Relaxed surfaces of Ba2MoO5 (Pna21)

Miller indices refer to the conventional cell with roughly a = 7.4 Å, b = 11.4 Å, c = 5.8 Å. A slab's termination, or an adsorbate's site, needn't be the most stable one. Unless it was free, the lattice is the bulk crystal's, which may come from another functional.

A (010) slab (8 Ba, 4 Mo and 20 O atoms), relaxed in r2SCAN:
32
Lattice="5.8259 0 0 0 7.4748 0 0 0 26.3153" pbc="T T F"
Ba 1.565 7.121 8.093
O 4.3 7.345 8.124
O 5.755 5.016 8.92
O 3.006 5.118 9.037
O 1.359 1.931 9.282
Ba 4.474 2.428 9.387
Mo 4.473 6.112 9.521
O 5.763 7.372 10.31
O 2.816 0.049 10.377
Mo 1.554 1.409 11.079
Ba 1.53 5.138 11.296
O 4.34 5.412 11.33
O 0.061 2.388 11.597
O 2.873 2.515 11.616
O 1.411 0.278 12.552
Ba 4.464 0.165 12.726
Ba 4.464 3.903 13.589
O 1.411 4.015 13.764
O 0.061 6.126 14.718
O 2.873 6.252 14.699
Ba 1.53 1.401 15.019
O 4.34 1.674 14.986
Mo 1.554 5.146 15.236
O 2.816 3.786 15.938
O 5.763 3.635 16.006
Mo 4.473 2.375 16.795
Ba 4.474 6.165 16.928
O 1.359 5.669 17.034
O 3.006 1.381 17.278
O 5.755 1.278 17.395
Ba 1.565 3.384 18.222
O 4.3 3.608 18.191

A (110) slab (16 Ba, 8 Mo and 40 O atoms), relaxed in r2SCAN:
64
Lattice="5.8259 0 0 0 13.6087 0 0 0 27.7347" pbc="T T F"
O 0.015 7.892 8.024
O 2.98 7.851 8.2
Ba 1.544 0.928 8.466
O 4.3 1.049 8.46
Mo 4.494 7.996 9.151
Ba 1.58 9.951 9.16
O 4.349 9.788 9.446
O 0.018 12.455 9.384
O 1.429 3.392 9.53
O 2.956 12.557 9.507
Ba 4.437 3.438 9.579
Ba 1.522 6.172 9.642
O 4.375 6.088 9.678
Mo 4.481 13.472 9.909
O 5.793 1.332 10.603
O 2.779 1.469 10.726
O 5.787 8.058 10.778
O 2.798 8.122 10.951
Mo 1.523 2.812 11.384
O 4.374 13.069 11.71
O 0.032 3.813 11.819
O 1.386 10.174 11.807
O 2.831 3.923 11.909
Ba 1.541 12.831 11.939
Ba 4.434 10.253 12.111
Ba 4.45 6.31 12.255
O 1.409 6.481 12.433
Mo 1.529 8.355 12.415
O 1.386 1.769 12.961
Ba 4.434 1.864 13.102
O 0.05 8.519 13.528
O 2.835 8.568 13.64
O 5.748 11.96 14.095
O 2.963 12.009 14.207
Ba 1.521 5.055 14.633
O 4.299 5.151 14.774
O 4.322 0.439 15.302
Mo 4.442 12.174 15.32
Ba 1.537 0.61 15.479
Ba 1.521 10.275 15.623
O 5.744 2.997 15.826
Ba 4.454 7.697 15.796
O 2.945 3.106 15.916
O 4.299 10.354 15.927
O 1.461 7.46 16.025
Mo 4.436 4.108 16.351
O 5.711 12.406 16.784
O 5.692 5.451 17.008
O 2.874 12.471 16.957
O 2.88 5.588 17.131
Mo 1.569 7.056 17.826
Ba 4.435 0.747 18.092
O 1.462 0.832 18.057
Ba 1.524 3.481 18.156
O 4.342 3.527 18.205
O 0.043 7.972 18.228
O 1.436 10.74 18.288
O 2.931 8.074 18.351
Ba 4.493 10.577 18.574
Mo 1.581 12.532 18.584
O 1.387 5.87 19.275
Ba 4.457 5.992 19.268
O 0.067 12.678 19.534
O 2.928 12.636 19.711

A (100) slab (16 Ba, 8 Mo and 40 O atoms), relaxed in r2SCAN:
64
Lattice="5.8259 0 0 0 11.3721 0 0 0 32.0372" pbc="T T F"
O 0.02 4.249 8.09
O 2.979 4.282 8.07
Ba 1.487 6.498 8.236
O 4.427 6.624 8.365
Mo 4.414 4.83 8.962
Ba 1.537 3.211 10.163
O 4.359 3.641 10.347
O 0.109 5.764 10.397
O 2.852 5.808 10.38
O 1.455 8.079 10.508
Ba 4.406 7.998 10.565
O 0.006 1.296 11.571
Mo 1.485 6.49 11.685
O 2.917 1.222 11.799
O 4.29 10.311 12.049
Ba 1.533 10.28 12.1
O 1.511 4.736 12.44
Mo 4.498 0.782 12.62
Ba 4.396 4.816 12.727
O 0.095 7.131 12.726
O 2.856 7.168 12.719
O 4.345 2.214 13.789
Ba 1.557 2.397 13.934
O 5.673 11.37 14.012
Ba 4.452 8.967 14.319
O 2.754 11.309 14.323
O 1.402 9.11 14.54
O 5.752 4.384 15.254
O 2.938 4.406 15.46
Ba 1.527 6.65 15.611
Mo 1.556 10.59 15.655
O 4.239 6.725 15.81
O 1.327 1.039 16.227
Ba 4.44 0.964 16.427
Mo 4.469 4.904 16.382
O 0.025 10.092 16.577
O 2.839 10.07 16.783
O 4.315 3.424 17.498
Ba 1.539 3.281 17.719
O 5.667 5.623 17.714
O 2.76 5.684 18.025
Ba 4.47 8.083 18.104
O 1.432 7.9 18.248
O 3.008 1.444 19.311
O 5.769 1.482 19.318
Ba 1.483 10.502 19.31
Mo 1.585 6.468 19.417
O 4.424 10.422 19.597
Ba 4.446 4.594 19.937
O 1.377 4.625 19.988
O 0.004 6.908 20.239
Mo 4.398 0.804 20.352
O 2.919 6.982 20.466
Ba 1.493 2.312 21.473
O 4.368 2.393 21.529
O 3.022 0.078 21.641
O 5.765 0.122 21.657
O 1.446 9.327 21.691
Ba 4.45 8.897 21.874
Mo 1.501 10.516 23.075
O 1.514 0.938 23.673
Ba 4.4 0.812 23.801
O 2.933 9.935 23.948
O 0.066 9.968 23.967

A (120) slab (24 Ba, 12 Mo and 60 O atoms), relaxed in r2SCAN:
96
Lattice="5.8259 0 0 0 18.7834 0 0 0 29.1992" pbc="T T F"
O 0.891 1.532 7.995
Ba 1.52 11.081 8.027
O 4.239 11.218 7.959
O 1.375 13.701 8.261
Ba 4.432 13.729 8.31
O 3.238 0.297 8.395
Ba 4.538 2.552 8.882
Mo 1.669 0.646 9.332
O 5.816 9.442 9.526
O 2.908 9.575 9.644
Mo 4.446 10.559 9.743
O 1.441 17.652 9.717
Ba 4.556 17.38 9.811
O 3.049 4.828 9.867
O 5.688 12.162 9.908
O 5.8 4.816 10.008
O 2.759 12.346 9.99
Mo 1.53 13.891 10.133
O 0.001 14.92 10.244
Ba 1.434 7.119 10.295
O 2.869 15.065 10.261
O 5.807 0.926 10.407
O 2.636 1.626 10.535
O 4.512 7.119 10.648
Mo 4.338 5.348 10.99
O 4.354 10.719 11.576
Ba 1.464 3.582 11.867
Ba 1.494 10.691 11.859
O 4.499 3.705 12.046
O 1.373 13.365 11.952
Ba 4.413 13.558 12.136
O 3.053 5.868 12.425
Ba 1.512 17.224 12.434
O 4.208 17.349 12.428
O 0.189 5.975 12.533
Ba 4.459 1.168 12.764
O 1.608 8.169 12.761
O 1.41 1.192 13.121
Ba 4.376 8.369 13.058
Mo 1.444 6.6 13.878
O 5.755 15.493 13.922
O 2.941 15.638 14.052
O 3.039 10.694 14.215
O 5.817 10.73 14.288
Mo 4.461 16.678 14.251
O 1.576 4.831 14.44
Ba 4.38 4.625 14.468
O 5.64 18.203 14.49
Ba 1.467 13.222 14.731
O 2.728 18.428 14.709
O 4.489 13.017 14.759
Mo 1.548 1.169 14.948
O 2.904 7.117 14.911
O 0.126 7.154 14.984
O 0.028 2.209 15.147
O 2.842 2.355 15.277
Mo 4.357 11.248 15.321
Ba 1.463 9.478 16.141
O 4.323 16.656 16.079
O 4.521 9.679 16.439
Ba 1.546 16.679 16.436
O 3.102 11.872 16.666
O 1.295 0.499 16.771
Ba 4.425 0.623 16.765
O 0.14 11.98 16.774
Ba 1.5 4.289 17.063
O 4.286 4.483 17.247
O 1.586 14.142 17.154
Ba 4.407 7.156 17.34
Ba 4.377 14.265 17.332
O 1.441 7.128 17.623
Mo 1.425 12.5 18.209
O 1.599 10.728 18.552
O 5.549 16.222 18.665
O 2.894 16.921 18.792
O 5.782 2.783 18.938
Ba 4.347 10.729 18.904
O 2.914 2.927 18.955
Mo 4.443 3.956 19.067
O 5.672 5.501 19.21
O 2.887 13.031 19.191
O 2.775 5.686 19.291
O 0.136 13.02 19.332
Ba 1.643 0.467 19.389
O 4.354 0.196 19.482
Mo 1.533 7.289 19.456
O 5.821 8.273 19.556
O 2.903 8.406 19.673
Mo 4.582 17.201 19.868
Ba 1.625 15.295 20.317
O 0.325 17.55 20.804
Ba 1.519 4.118 20.889
O 4.288 4.146 20.938
O 1.326 6.63 21.24
Ba 4.433 6.767 21.172
O 3.804 16.316 21.205
